Relaxed point defects in MgAl2Te4 (Pna21)

Each is one defect in a periodic cell, named by the atoms that it adds and removes. Nearby atoms may have rearranged, and its site needn't be the most stable one. Unless it was free, the lattice is the bulk crystal's, which may come from another functional.

One Te vacancy (Al16Mg8Te31, charge +2), relaxed in r2SCAN+rVV10:
55
Lattice="0 8.7065 -7.0525 0 8.7065 7.0525 14.7651 0 0" pbc="T T T"
Te 1.068 10.865 -4.563
Te 8.539 10.982 -4.591
Te 8.592 6.427 -4.422
Te 12.423 8.515 -4.415
Te 1.109 6.654 -4.338
Te 4.893 8.922 -4.333
Al 10.013 4.394 -3.526
Al 2.306 8.825 -3.51
Mg 9.825 8.756 -3.51
Al 13.407 10.755 -3.515
Al 6.145 11.176 -3.529
Al 9.815 13.015 -3.493
Mg 2.384 4.322 -3.445
Mg 2.424 13.002 -3.421
Mg 5.088 8.418 -1.501
Te 6.444 5.992 -1.173
Te 6.312 15.046 -1.096
Te 13.608 6.582 -1.034
Te 13.63 15.271 -1.03
Te 13.627 1.99 -0.933
Te 9.898 4.097 -0.893
Te 2.451 8.856 -0.861
Te 13.66 10.687 -0.894
Te 6.27 10.895 -0.909
Te 9.721 12.806 -0.864
Te 6.144 2.213 -0.793
Te 2.355 4.326 -0.665
Te 9.757 8.691 -0.696
Te 2.379 13.023 -0.645
Al 1.281 6.659 -0.056
Mg 12.351 12.989 -0.05
Mg 4.974 17.2 -0.12
Al 8.89 6.313 0.006
Al 12.313 8.633 0.016
Al 4.956 13.018 -0.044
Al 8.741 15.065 -0.009
Al 12.31 17.327 0.004
Mg 12.469 4.301 0.083
Al 1.247 15.299 0.096
Al 4.854 4.272 0.158
Te 1.107 10.786 2.474
Te 4.892 13.383 2.55
Te 8.537 6.411 2.597
Te 1.097 6.525 2.595
Te 8.472 11.158 2.616
Te 5.014 4.69 2.721
Te 12.354 8.56 2.653
Te 12.5 13.151 2.75
Te 12.357 4.363 2.862
Mg 9.726 8.77 3.539
Al 13.381 10.8 3.495
Al 1.663 8.676 3.805
Al 6.647 12.318 4.12
Te 9.766 8.674 6.335
Te 2.306 8.848 6.281

One Te vacancy (Al16Mg8Te31, charge -2), relaxed in r2SCAN+rVV10:
55
Lattice="0 8.7065 -7.0525 0 8.7065 7.0525 14.7651 0 0" pbc="T T T"
Te 1.122 6.692 -4.538
Te 1.266 10.946 -4.517
Te 8.226 11.003 -4.45
Te 8.581 6.391 -4.409
Te 12.398 8.575 -4.398
Te 4.985 8.756 -4.203
Al 2.448 8.778 -3.594
Mg 9.724 8.819 -3.567
Al 13.571 10.792 -3.577
Al 9.725 12.933 -3.543
Al 5.621 11.311 -3.321
Te 6.169 6.47 -0.989
Te 13.607 6.555 -0.997
Te 2.545 13.123 -1.002
Te 6.223 15.197 -0.975
Te 13.65 15.24 -1.047
Te 13.593 2.001 -0.91
Te 2.311 4.363 -0.896
Te 2.298 8.863 -0.941
Te 13.604 10.719 -0.921
Te 9.708 12.883 -0.885
Te 6.092 2.433 -0.843
Te 9.674 4.183 -0.847
Te 9.771 8.689 -0.735
Te 6.304 10.978 -0.709
Al 1.393 15.306 -0.107
Mg 12.303 4.308 -0.002
Al 8.583 6.428 -0.012
Al 1.332 6.603 -0.047
Al 12.306 8.615 -0.02
Mg 4.91 8.727 0.006
Mg 12.324 13.017 -0.016
Al 8.664 15.105 0.003
Al 12.352 17.286 0.011
Mg 4.949 0.088 0.054
Al 4.957 13.074 0.054
Al 4.755 4.517 0.443
Te 1.133 10.771 2.437
Te 8.449 6.37 2.641
Te 1.503 6.454 2.596
Te 12.45 8.467 2.626
Te 8.52 10.923 2.572
Te 5.037 13.276 2.67
Te 12.293 4.311 2.793
Te 4.987 8.755 2.808
Te 12.355 13 2.799
Mg 3.527 4.327 3.072
Mg 2.388 13.096 3.423
Mg 9.815 8.642 3.534
Al 2.457 8.726 3.51
Al 13.477 10.713 3.501
Al 6.044 11.045 3.604
Al 9.819 12.972 3.577
Te 2.321 8.903 6.139
Te 9.805 8.674 6.344

One Te vacancy (Al16Mg8Te31, charge +1, atomic moments summing to 0.4 μB), loosely relaxed in r2SCAN+rVV10:
55
Lattice="0 8.7065 -7.0525 0 8.7065 7.0525 14.7651 0 0" pbc="T T T"
Te 1.073 10.857 -4.568
Te 8.524 10.934 -4.591
Te 8.581 6.345 -4.448
Te 12.42 8.506 -4.422
Te 1.117 6.631 -4.327
Te 4.898 8.865 -4.24
Mg 2.475 4.327 -3.452
Mg 9.802 8.687 -3.534
Al 2.304 8.812 -3.499
Al 13.407 10.748 -3.527
Al 6.126 11.151 -3.521
Al 9.813 12.976 -3.521
Mg 2.444 12.986 -3.416
Al 6.986 3.738 -2.95
Mg 5.003 8.573 -1.292
Te 6.282 15.125 -1.102
Te 6.332 6.21 -1.047
Te 13.592 6.561 -1.025
Te 13.627 15.263 -1.025
Te 13.604 2.001 -0.937
Te 6.116 2.249 -0.88
Te 9.797 4.098 -0.935
Te 13.615 10.699 -0.903
Te 6.273 10.994 -0.892
Te 9.712 12.82 -0.894
Te 2.324 8.91 -0.849
Te 2.372 4.353 -0.673
Te 9.764 8.669 -0.728
Te 2.388 13.032 -0.641
Al 1.27 6.653 -0.05
Mg 12.37 4.295 0.042
Al 8.793 6.329 -0.018
Al 12.302 8.621 0.006
Mg 12.325 13 -0.032
Al 4.961 13.104 0.011
Al 8.714 15.07 -0.032
Mg 5.012 17.301 -0.047
Al 12.308 17.323 -0.003
Al 4.897 4.3 0.119
Al 1.247 15.291 0.106
Te 1.131 10.794 2.505
Te 8.557 10.963 2.471
Te 8.55 6.375 2.595
Te 1.133 6.525 2.607
Te 12.419 8.53 2.64
Te 4.978 13.322 2.583
Te 5.018 4.657 2.711
Te 12.354 4.343 2.829
Te 12.477 13.137 2.763
Mg 9.788 8.709 3.521
Al 13.389 10.797 3.483
Al 9.942 12.953 3.468
Al 1.694 8.675 3.823
Te 9.776 8.667 6.318
Te 2.318 8.835 6.302

One Mg vacancy (Al16Mg7Te32, charge -2), relaxed in r2SCAN+rVV10:
55
Lattice="0 8.7065 -7.0525 0 8.7065 7.0525 14.7651 0 0" pbc="T T T"
Te 1.172 6.724 -4.455
Te 1.149 10.881 -4.535
Te 8.484 10.883 -4.547
Te 8.563 6.33 -4.435
Te 12.436 8.506 -4.406
Te 4.946 8.797 -4.436
Al 2.527 8.807 -3.557
Al 5.986 10.982 -3.562
Mg 2.463 4.435 -3.549
Mg 9.803 8.649 -3.545
Al 13.489 10.738 -3.533
Al 9.792 12.912 -3.513
Te 6.241 6.526 -1.035
Te 13.623 6.526 -0.993
Te 13.656 15.235 -1.005
Te 13.645 1.969 -0.882
Te 6.017 2.19 -0.882
Te 9.663 4.105 -0.874
Te 2.307 8.915 -0.913
Te 13.592 10.701 -0.888
Te 6.209 11.101 -0.934
Te 9.715 12.848 -0.879
Te 6.182 15.406 -0.91
Te 2.424 4.412 -0.745
Te 9.798 8.639 -0.731
Te 2.44 13.096 -0.73
Al 1.389 15.436 -0.054
Mg 12.296 4.257 -0.015
Al 5 4.392 -0.039
Al 8.658 6.366 -0.004
Al 1.332 6.673 -0.007
Al 12.326 8.585 0.017
Mg 4.933 8.804 -0.045
Mg 12.321 13.017 0.013
Al 5.006 13.272 -0.041
Al 8.578 15.069 -0.049
Al 12.336 17.275 0.001
Te 1.157 10.854 2.537
Te 8.486 10.884 2.527
Te 5.082 4.583 2.611
Te 8.549 6.343 2.637
Te 1.167 6.71 2.623
Te 5.07 13.272 2.619
Te 12.43 8.498 2.655
Te 4.963 8.772 2.732
Te 12.332 4.287 2.793
Te 12.347 12.994 2.82
Mg 2.48 4.424 3.526
Al 13.493 10.727 3.534
Al 9.798 12.926 3.54
Mg 9.806 8.658 3.551
Al 2.462 8.789 3.629
Al 6.03 11.041 3.596
Te 2.579 8.836 6.2
Te 9.803 8.638 6.342

One Mg vacancy (Al16Mg7Te32, charge -1, atomic moments summing to 0.6 μB), relaxed in r2SCAN+rVV10:
55
Lattice="0 8.7065 -7.0525 0 8.7065 7.0525 14.7651 0 0" pbc="T T T"
Te 8.488 10.882 -4.558
Te 1.19 6.763 -4.45
Te 1.142 10.898 -4.513
Te 8.55 6.335 -4.431
Te 12.449 8.497 -4.396
Te 4.935 8.79 -4.431
Al 6.004 10.971 -3.56
Mg 2.464 4.465 -3.544
Mg 9.809 8.648 -3.546
Al 2.526 8.842 -3.527
Al 13.473 10.741 -3.522
Al 9.79 12.912 -3.503
Te 6.24 6.429 -1.054
Te 13.604 6.531 -0.992
Te 13.763 15.275 -0.996
Te 5.747 2.018 -0.894
Te 13.664 1.977 -0.89
Te 9.645 4.075 -0.871
Te 2.309 8.942 -0.89
Te 13.591 10.696 -0.884
Te 6.239 11.051 -0.932
Te 9.752 12.845 -0.864
Te 6.206 15.348 -0.946
Te 2.372 4.437 -0.739
Te 9.773 8.633 -0.727
Te 2.485 13.146 -0.733
Mg 4.946 8.738 -0.099
Mg 12.29 4.249 0.004
Al 4.928 4.368 -0.009
Al 8.664 6.346 0.003
Al 1.297 6.71 0.004
Al 12.304 8.592 0.019
Mg 12.374 13.044 0.006
Al 5.049 13.226 -0.038
Al 8.606 15.064 -0.036
Al 1.498 15.477 -0.02
Al 12.371 17.276 0.014
Te 1.156 10.899 2.506
Te 5.082 4.573 2.619
Te 8.544 6.338 2.639
Te 1.162 6.734 2.639
Te 8.48 10.867 2.578
Te 5.074 13.254 2.619
Te 12.435 8.499 2.654
Te 4.974 8.717 2.703
Te 12.332 4.301 2.808
Te 12.343 13.004 2.821
Mg 2.477 4.44 3.52
Al 2.478 8.838 3.528
Al 13.488 10.733 3.521
Al 6.002 11 3.546
Al 9.796 12.939 3.545
Mg 9.821 8.633 3.564
Te 2.516 9.066 6.161
Te 9.837 8.622 6.351

One Al vacancy (Al15Mg8Te32, charge -3), relaxed in r2SCAN+rVV10:
55
Lattice="0 8.7065 -7.0525 0 8.7065 7.0525 14.7651 0 0" pbc="T T T"
Te 1.154 10.888 -4.519
Te 8.473 10.873 -4.51
Te 8.547 6.339 -4.42
Te 1.177 6.694 -4.446
Te 12.407 8.521 -4.396
Te 4.969 8.733 -4.281
Mg 9.778 8.66 -3.472
Al 2.46 8.803 -3.527
Al 13.491 10.744 -3.531
Al 5.966 11.096 -3.508
Al 9.779 12.93 -3.54
Mg 2.463 4.431 -3.364
Te 6.291 6.495 -1.088
Te 13.606 6.601 -0.998
Te 6.227 15.214 -1.005
Te 13.622 15.259 -0.993
Te 13.619 2.002 -0.871
Te 6.106 2.467 -0.93
Te 9.711 4.178 -0.861
Te 2.338 8.886 -0.895
Te 13.631 10.741 -0.887
Te 6.195 11.014 -0.874
Te 9.705 12.874 -0.892
Te 2.401 13.093 -0.764
Te 2.425 4.39 -0.679
Te 9.821 8.702 -0.688
Mg 5.039 0.174 -0.055
Al 8.575 6.437 -0.058
Al 1.349 6.576 -0.07
Mg 5.004 8.62 -0.073
Mg 12.331 4.336 -0.023
Al 12.333 8.638 0.023
Mg 12.309 13.015 0.013
Al 4.942 13.125 0.011
Al 8.652 15.102 -0.002
Al 1.346 15.376 -0.021
Al 12.305 17.319 0.013
Te 5.081 4.48 2.498
Te 1.164 10.89 2.528
Te 8.514 10.885 2.496
Te 8.555 6.356 2.617
Te 1.148 6.697 2.604
Te 5.042 13.174 2.621
Te 12.443 8.529 2.666
Te 4.961 8.678 2.74
Te 12.333 4.296 2.795
Te 12.337 13.008 2.817
Mg 2.603 4.453 3.47
Mg 9.807 8.655 3.531
Al 2.454 8.776 3.505
Al 13.506 10.748 3.542
Al 6.058 10.929 3.619
Al 9.787 12.917 3.565
Te 2.357 8.894 6.147
Te 9.773 8.689 6.337

One Al vacancy (Al15Mg8Te32, charge -2, atomic moments summing to 0.6 μB), relaxed in r2SCAN+rVV10:
55
Lattice="0 8.7065 -7.0525 0 8.7065 7.0525 14.7651 0 0" pbc="T T T"
Te 1.157 10.905 -4.522
Te 8.512 10.86 -4.511
Te 8.546 6.341 -4.422
Te 1.189 6.703 -4.436
Te 12.439 8.524 -4.396
Te 4.973 8.718 -4.27
Mg 9.815 8.64 -3.472
Al 2.451 8.824 -3.518
Al 13.49 10.759 -3.521
Al 6.023 11.049 -3.525
Al 9.793 12.933 -3.531
Mg 2.476 4.457 -3.342
Te 6.246 6.451 -1.093
Te 13.599 6.591 -1.004
Te 6.217 15.205 -1.013
Te 13.635 15.259 -0.988
Te 13.614 2.007 -0.873
Te 6.225 2.415 -0.909
Te 9.716 4.168 -0.866
Te 2.323 8.925 -0.888
Te 13.607 10.726 -0.877
Te 6.189 11.025 -0.894
Te 9.701 12.862 -0.887
Te 2.42 13.113 -0.788
Te 9.785 8.675 -0.684
Te 2.459 4.453 -0.632
Al 8.564 6.397 -0.05
Mg 4.977 8.626 -0.071
Mg 5.015 0.158 -0.045
Mg 12.33 4.329 -0.007
Al 1.316 6.635 -0.048
Al 12.308 8.622 0.026
Mg 12.31 13.018 0.017
Al 4.938 13.129 0.024
Al 8.655 15.093 -0.007
Al 1.35 15.388 -0.015
Al 12.318 17.315 0.018
Te 5.048 4.335 2.255
Te 8.509 10.877 2.501
Te 8.497 6.323 2.623
Te 1.156 6.725 2.621
Te 1.159 10.928 2.552
Te 5.046 13.198 2.635
Te 12.432 8.522 2.667
Te 12.341 4.317 2.806
Te 4.955 8.71 2.752
Te 12.335 13.017 2.819
Mg 2.604 4.48 3.452
Mg 9.79 8.627 3.53
Al 2.444 8.817 3.519
Al 13.484 10.754 3.542
Al 6.066 10.961 3.606
Al 9.79 12.919 3.557
Te 2.351 8.922 6.161
Te 9.781 8.672 6.336

One interstitial Te atom (Al16Mg8Te33, charge -2), loosely relaxed in r2SCAN+rVV10:
57
Lattice="0 8.7065 -7.0525 0 8.7065 7.0525 14.7651 0 0" pbc="T T T"
Mg 5.011 8.79 -6.954
Al 12.276 8.46 -6.676
Te 8.519 10.89 -4.531
Te 8.587 6.066 -4.282
Te 1.185 6.838 -4.332
Te 5.126 8.694 -4.151
Te 1.538 11.003 -4.151
Te 12.277 8.174 -4.069
Al 13.51 10.553 -3.891
Mg 9.624 8.517 -3.506
Al 6.123 11.025 -3.459
Al 9.739 12.988 -3.477
Mg 2.39 4.481 -3.421
Al 2.613 8.824 -3.359
Mg 2.72 13.284 -3.286
Te 13.616 10.535 -1.163
Te 13.693 15.488 -1.109
Te 13.686 6.216 -1.049
Te 6.198 6.571 -0.895
Te 9.591 12.733 -0.88
Te 6.243 15.195 -0.878
Te 6.32 2.379 -0.795
Te 9.704 4.406 -0.781
Te 6.117 11.062 -0.81
Mg 12.349 13.012 -0.773
Te 2.301 8.813 -0.74
Te 9.718 8.754 -0.734
Te 2.452 4.305 -0.621
Te 2.379 13.194 -0.545
Al 12.316 8.416 -0.346
Mg 12.313 4.043 0.124
Al 4.983 4.459 0.092
Al 1.281 6.555 0.08
Al 1.278 15.502 0.083
Al 8.64 6.539 0.151
Mg 4.89 8.763 0.17
Al 4.914 13.195 0.164
Al 8.676 14.94 0.181
Te 13.895 1.772 0.486
Te 12.439 13.16 2.039
Te 12.576 8.39 2.227
Te 8.549 10.812 2.578
Te 1.227 10.899 2.569
Te 5.259 4.624 2.714
Te 1.226 6.667 2.728
Al 13.36 10.83 2.718
Te 8.669 6.541 2.781
Te 5.039 13.244 2.789
Te 4.991 8.756 2.946
Te 12.304 4.301 3.007
Al 2.436 8.824 3.623
Al 6.167 11.027 3.624
Al 10.225 12.701 3.578
Mg 10.197 8.804 3.702
Te 11.914 10.934 4.825
Te 2.407 8.979 6.255
Te 9.788 8.467 6.502

One interstitial Te atom (Al16Mg8Te33, charge -1, atomic moments summing to 0.6 μB), loosely relaxed in r2SCAN+rVV10:
57
Lattice="0 8.7065 -7.0525 0 8.7065 7.0525 14.7651 0 0" pbc="T T T"
Mg 5.011 8.777 -6.963
Al 12.326 8.465 -6.716
Te 8.506 10.898 -4.536
Te 1.183 6.735 -4.371
Te 8.592 6.142 -4.264
Te 1.37 10.898 -4.286
Te 5.069 8.697 -4.162
Te 12.355 8.256 -4.104
Al 13.455 10.634 -3.796
Mg 9.684 8.573 -3.499
Al 9.711 12.986 -3.46
Mg 2.458 4.444 -3.419
Al 2.548 8.754 -3.399
Al 6.107 11.008 -3.448
Mg 2.6 13.208 -3.38
Te 13.684 6.279 -1.068
Te 13.597 10.588 -1.092
Te 13.704 15.43 -1.087
Te 6.193 6.558 -0.907
Te 9.586 12.742 -0.858
Te 6.252 15.193 -0.895
Te 6.308 2.369 -0.803
Te 9.701 4.382 -0.757
Te 2.289 8.841 -0.783
Te 6.164 11.033 -0.806
Te 9.725 8.758 -0.724
Te 2.452 4.317 -0.625
Mg 12.312 13.018 -0.618
Te 2.411 13.121 -0.613
Al 12.311 8.449 -0.297
Al 1.325 15.425 0.044
Al 4.986 4.451 0.098
Al 8.627 6.54 0.138
Al 1.291 6.58 0.055
Mg 4.883 8.758 0.145
Al 4.942 13.166 0.13
Mg 12.306 4.19 0.17
Al 8.668 14.954 0.186
Te 13.902 1.856 0.277
Te 12.41 13.175 2.19
Te 12.572 8.424 2.275
Te 1.281 10.885 2.546
Te 8.614 10.83 2.636
Te 5.183 4.586 2.73
Te 1.201 6.678 2.697
Te 8.647 6.53 2.772
Al 13.439 10.838 2.774
Te 5.085 13.239 2.76
Te 5.023 8.734 2.923
Te 12.287 4.331 3.003
Al 2.471 8.797 3.608
Al 6.178 11.014 3.616
Al 10.151 12.795 3.637
Mg 10.186 8.758 3.729
Te 12.02 10.903 4.912
Te 2.406 8.935 6.238
Te 9.816 8.472 6.519

One interstitial Mg atom (Al16Mg9Te32, charge +2), loosely relaxed in r2SCAN+rVV10:
57
Lattice="0 8.7065 -7.0525 0 8.7065 7.0525 14.7651 0 0" pbc="T T T"
Te 1.165 10.856 -4.608
Te 8.507 10.891 -4.608
Te 1.154 6.703 -4.453
Te 8.526 6.36 -4.442
Te 12.431 8.481 -4.418
Te 4.996 8.716 -4.299
Mg 2.478 4.417 -3.577
Mg 9.796 8.662 -3.557
Al 2.474 8.794 -3.568
Al 6.069 11.008 -3.582
Al 13.546 10.661 -3.535
Al 9.693 12.95 -3.517
Mg 2.549 12.994 -3.513
Te 6.235 6.514 -1.081
Te 6.24 15.216 -1.087
Te 6.219 2.347 -0.956
Te 13.623 6.533 -1.01
Te 6.222 11.048 -0.954
Te 13.659 1.98 -0.892
Te 9.646 4.11 -0.917
Te 2.328 8.921 -0.933
Te 13.649 10.7 -0.915
Te 9.667 12.85 -0.906
Te 2.412 4.352 -0.777
Te 9.761 8.682 -0.764
Te 13.604 15.204 -0.841
Te 2.416 13.06 -0.742
Mg 12.269 4.266 -0.169
Al 1.346 6.653 -0.153
Al 8.668 6.379 -0.066
Al 12.295 8.606 -0.13
Mg 4.964 0.05 -0.041
Al 4.961 4.452 -0.045
Mg 4.952 8.756 -0.043
Mg 12.236 12.881 0.038
Al 4.974 13.155 -0.032
Al 8.646 15.09 -0.009
Al 1.417 15.362 -0.012
Al 12.26 17.377 0.016
Te 8.494 10.919 2.43
Te 1.39 6.671 2.543
Te 1.146 10.867 2.454
Te 5.103 4.56 2.589
Te 8.537 6.364 2.571
Te 12.274 8.726 2.556
Te 5.076 13.3 2.594
Te 12.245 4.137 2.67
Te 4.992 8.752 2.763
Te 12.34 13.065 2.814
Mg 13.558 6.466 3.449
Al 2.498 8.895 3.54
Al 13.524 10.842 3.547
Al 6.065 11.056 3.47
Al 9.778 12.949 3.51
Mg 9.649 8.683 3.564
Te 2.319 8.925 6.154
Te 9.754 8.68 6.33

One interstitial Mg atom (Al16Mg9Te32, charge +1, atomic moments summing to 0.4 μB), relaxed in r2SCAN+rVV10:
57
Lattice="0 8.7065 -7.0525 0 8.7065 7.0525 14.7651 0 0" pbc="T T T"
Al 12.27 8.688 -7.036
Te 1.165 10.851 -4.569
Te 8.497 10.942 -4.638
Te 8.52 6.366 -4.475
Te 1.167 6.702 -4.46
Te 12.406 8.49 -4.421
Te 4.999 8.726 -4.288
Mg 9.761 8.686 -3.604
Al 6.085 11.012 -3.556
Mg 2.458 4.405 -3.54
Al 2.475 8.792 -3.546
Al 13.524 10.661 -3.512
Mg 2.53 13.003 -3.487
Al 9.703 12.992 -3.539
Te 13.758 6.439 -1.179
Te 6.2 6.479 -1.067
Te 6.232 15.206 -1.079
Te 6.265 2.319 -0.938
Te 9.684 4.186 -0.93
Te 9.598 8.784 -0.855
Te 2.342 8.902 -0.913
Te 13.559 10.564 -0.913
Te 6.238 11.04 -0.928
Te 9.69 12.88 -0.925
Te 13.703 2.027 -0.757
Te 13.606 15.193 -0.845
Te 2.459 4.297 -0.743
Te 2.415 13.033 -0.716
Mg 12.312 4.335 -0.163
Al 1.373 6.607 -0.176
Al 12.163 8.382 -0.191
Al 8.657 6.451 -0.112
Mg 4.967 0.042 -0.034
Al 4.985 4.407 -0.005
Mg 4.961 8.742 -0.034
Mg 12.273 12.816 0.031
Al 4.972 13.143 -0.012
Al 8.661 15.115 -0.04
Al 1.414 15.347 -0.021
Te 8.501 10.931 2.442
Te 8.54 6.401 2.539
Te 1.38 6.669 2.533
Te 12.305 8.785 2.5
Te 1.102 10.881 2.51
Te 5.097 4.557 2.627
Te 5.062 13.29 2.615
Te 12.256 4.172 2.674
Te 4.983 8.761 2.771
Te 12.349 13.069 2.801
Mg 13.523 6.538 3.435
Mg 9.73 8.693 3.524
Al 2.477 8.903 3.531
Al 6.079 11.055 3.487
Al 9.801 12.974 3.491
Al 13.483 10.838 3.683
Te 2.329 8.908 6.152
Te 9.758 8.705 6.295

One interstitial Al atom (Al17Mg8Te32, charge +3), loosely relaxed in r2SCAN+rVV10:
57
Lattice="0 8.7065 -7.0525 0 8.7065 7.0525 14.7651 0 0" pbc="T T T"
Al 12.247 8.709 -7.043
Te 1.223 10.795 -4.603
Te 8.558 10.902 -4.592
Te 1.151 6.654 -4.466
Te 8.545 6.338 -4.403
Te 12.441 8.516 -4.429
Te 5.048 8.68 -4.274
Al 2.519 8.718 -3.555
Al 6.101 10.995 -3.561
Mg 9.804 8.652 -3.526
Al 13.628 10.651 -3.509
Mg 2.579 12.914 -3.471
Al 9.695 12.977 -3.475
Te 6.26 6.473 -1.079
Te 13.647 6.494 -1.074
Te 6.265 15.171 -1.067
Te 13.707 1.975 -0.867
Te 6.251 2.304 -0.933
Te 9.672 4.076 -0.885
Te 2.35 8.86 -0.913
Te 13.695 10.656 -0.888
Te 6.259 10.995 -0.932
Te 9.68 12.829 -0.874
Te 13.632 15.205 -0.891
Te 2.437 4.3 -0.761
Te 9.792 8.665 -0.725
Te 2.452 12.99 -0.708
Mg 12.296 4.266 -0.171
Al 1.345 6.591 -0.173
Al 12.328 8.542 -0.154
Al 8.683 6.35 -0.052
Al 4.993 4.414 -0.029
Mg 4.98 8.708 -0.029
Mg 12.252 12.833 0.018
Al 5.023 13.103 0.001
Al 8.661 15.069 0.032
Al 1.506 15.313 -0.013
Te 8.505 10.881 2.44
Te 1.166 10.802 2.457
Te 5.112 4.547 2.607
Te 8.518 6.353 2.587
Te 1.296 6.593 2.598
Te 12.33 8.598 2.604
Te 5.102 13.252 2.626
Te 12.337 4.235 2.72
Te 4.993 8.667 2.779
Te 12.342 12.986 2.795
Al 13.584 6.468 3.514
Al 6.066 10.991 3.495
Al 9.778 12.912 3.536
Mg 2.493 13.08 3.48
Mg 9.633 8.651 3.598
Al 2.511 8.852 3.578
Al 13.567 10.803 3.575
Te 2.352 8.897 6.186
Te 9.743 8.677 6.358
Mg 5.009 8.713 7.041

One interstitial Al atom (Al17Mg8Te32, charge +2, atomic moments summing to 0.4 μB), relaxed in r2SCAN+rVV10:
57
Lattice="0 8.7065 -7.0525 0 8.7065 7.0525 14.7651 0 0" pbc="T T T"
Al 12.263 8.658 -7.012
Te 8.447 10.802 -4.583
Te 1.126 10.864 -4.593
Te 1.138 6.678 -4.486
Te 8.56 6.321 -4.41
Te 12.433 8.44 -4.392
Te 4.958 8.668 -4.285
Mg 2.503 4.426 -3.57
Al 2.437 8.781 -3.586
Al 6.027 10.949 -3.553
Mg 9.806 8.628 -3.501
Al 13.513 10.642 -3.505
Al 9.585 12.871 -3.483
Mg 2.53 12.994 -3.509
Te 6.26 6.493 -1.057
Te 6.26 15.192 -1.06
Te 13.67 6.47 -0.985
Te 13.681 1.95 -0.872
Te 6.256 2.326 -0.931
Te 9.685 4.09 -0.896
Te 2.344 8.909 -0.945
Te 13.66 10.661 -0.883
Te 6.235 11.01 -0.93
Te 9.653 12.809 -0.87
Te 13.61 15.208 -0.906
Te 2.448 4.335 -0.767
Te 9.812 8.65 -0.7
Te 2.438 13.036 -0.735
Mg 12.296 4.229 -0.119
Al 1.398 6.641 -0.147
Al 12.35 8.535 -0.083
Mg 4.994 0.03 -0.022
Al 4.993 4.427 -0.022
Al 8.689 6.348 -0.033
Mg 4.96 8.727 -0.017
Mg 12.245 12.866 0.007
Al 4.997 13.126 -0.014
Al 8.664 15.063 0.019
Al 1.44 15.347 -0.045
Te 1.544 6.752 2.537
Te 1.19 10.866 2.469
Te 8.573 10.874 2.468
Te 5.098 4.516 2.615
Te 8.515 6.33 2.599
Te 12.41 8.523 2.63
Te 5.112 13.271 2.611
Te 12.112 4.076 2.716
Te 5.087 8.749 2.785
Te 12.383 12.971 2.796
Al 13.741 6.249 3.413
Al 6.146 11.044 3.494
Al 9.832 12.92 3.531
Mg 9.729 8.605 3.579
Al 2.612 8.954 3.558
Al 13.572 10.754 3.565
Te 2.36 8.921 6.166
Te 9.763 8.656 6.348

Te in place of one Mg atom (Al16Mg7Te33, charge +4), loosely relaxed in r2SCAN+rVV10:
56
Lattice="0 8.7065 -7.0525 0 8.7065 7.0525 14.7651 0 0" pbc="T T T"
Te 8.513 6.388 -4.454
Te 1.106 10.92 -4.534
Te 8.573 10.855 -4.52
Te 1.124 6.693 -4.399
Te 12.493 8.403 -4.403
Te 4.958 8.694 -4.259
Al 6.146 11.074 -3.56
Mg 2.465 4.42 -3.523
Mg 9.897 8.609 -3.511
Al 2.322 8.832 -3.541
Al 13.432 10.675 -3.517
Al 9.809 12.962 -3.538
Te 13.69 6.385 -1.062
Te 13.547 15.043 -1.055
Te 13.786 1.712 -1.028
Te 9.418 4.116 -0.99
Te 6.191 6.764 -0.985
Te 6.299 15.285 -1.038
Te 2.332 8.898 -0.912
Te 13.602 10.622 -0.895
Te 6.178 11.074 -0.915
Te 9.588 12.909 -0.903
Te 6.826 2.614 -0.84
Te 2.446 13.255 -0.756
Te 2.575 4.338 -0.723
Te 9.882 8.632 -0.732
Te 4.813 0.101 -0.057
Al 5.085 4.612 0.031
Al 8.61 6.492 0.017
Al 1.373 6.616 -0.027
Al 12.409 8.458 -0.016
Al 8.841 15.228 0.02
Al 1.135 15.376 0.041
Al 12.366 17.092 0.032
Mg 12.521 4.133 0.073
Mg 12.221 12.84 0.071
Al 4.925 13.174 0.054
Mg 4.855 8.891 0.258
Te 8.503 10.814 2.373
Te 1.107 10.964 2.375
Te 8.505 6.35 2.635
Te 1.183 6.726 2.6
Te 12.493 8.348 2.612
Te 5.099 4.588 2.664
Te 5.089 13.356 2.669
Te 12.348 4.263 2.803
Te 12.301 12.974 2.891
Te 4.889 8.862 3.099
Al 13.444 10.641 3.332
Al 9.715 12.901 3.36
Mg 2.46 4.444 3.506
Mg 9.886 8.615 3.465
Al 2.267 8.926 3.501
Al 6.178 11.143 3.525
Te 1.781 9.187 6.214
Te 9.895 8.78 6.279

Te in place of one Mg atom (Al16Mg7Te33, charge +2), loosely relaxed in r2SCAN+rVV10:
56
Lattice="0 8.7065 -7.0525 0 8.7065 7.0525 14.7651 0 0" pbc="T T T"
Te 8.525 10.882 -4.557
Te 8.519 6.362 -4.456
Te 1.114 10.891 -4.549
Te 1.137 6.712 -4.402
Te 12.45 8.475 -4.415
Te 4.942 8.719 -4.008
Mg 2.445 4.42 -3.524
Mg 9.841 8.635 -3.527
Al 2.323 8.843 -3.462
Al 13.425 10.733 -3.535
Al 6.133 11.066 -3.492
Al 9.824 12.956 -3.54
Te 6.351 15.091 -1.185
Te 6.267 6.519 -1.025
Te 13.634 6.51 -1.043
Te 13.618 15.229 -1.05
Te 13.673 1.927 -0.94
Te 6.409 2.453 -0.933
Te 9.705 4.14 -0.91
Te 13.606 10.685 -0.911
Te 6.241 11.047 -0.86
Te 9.704 12.834 -0.901
Te 2.311 8.928 -0.839
Te 2.426 4.392 -0.721
Te 9.797 8.682 -0.732
Te 2.414 13.172 -0.731
Te 4.947 0.032 0.007
Mg 12.36 4.251 -0.002
Al 4.935 4.512 0.032
Al 8.726 6.4 -0.013
Al 1.283 6.673 0.007
Al 12.336 8.573 -0.012
Mg 4.927 8.743 0.043
Mg 12.329 12.973 0.007
Al 4.924 13.133 0.022
Al 8.805 15.109 -0.009
Al 1.245 15.4 0.031
Al 12.335 17.273 0.01
Te 1.125 10.911 2.463
Te 8.536 10.885 2.483
Te 8.531 6.351 2.616
Te 1.139 6.712 2.641
Te 12.458 8.465 2.618
Te 5.069 13.308 2.643
Te 5.055 4.554 2.659
Te 12.354 4.316 2.786
Te 12.351 13.025 2.804
Te 4.957 8.738 2.862
Al 6.096 11.041 3.425
Mg 2.426 4.418 3.523
Mg 9.853 8.631 3.506
Al 2.391 8.854 3.465
Al 13.44 10.72 3.464
Al 9.811 12.964 3.499
Te 2.11 9.087 6.167
Te 9.808 8.709 6.309
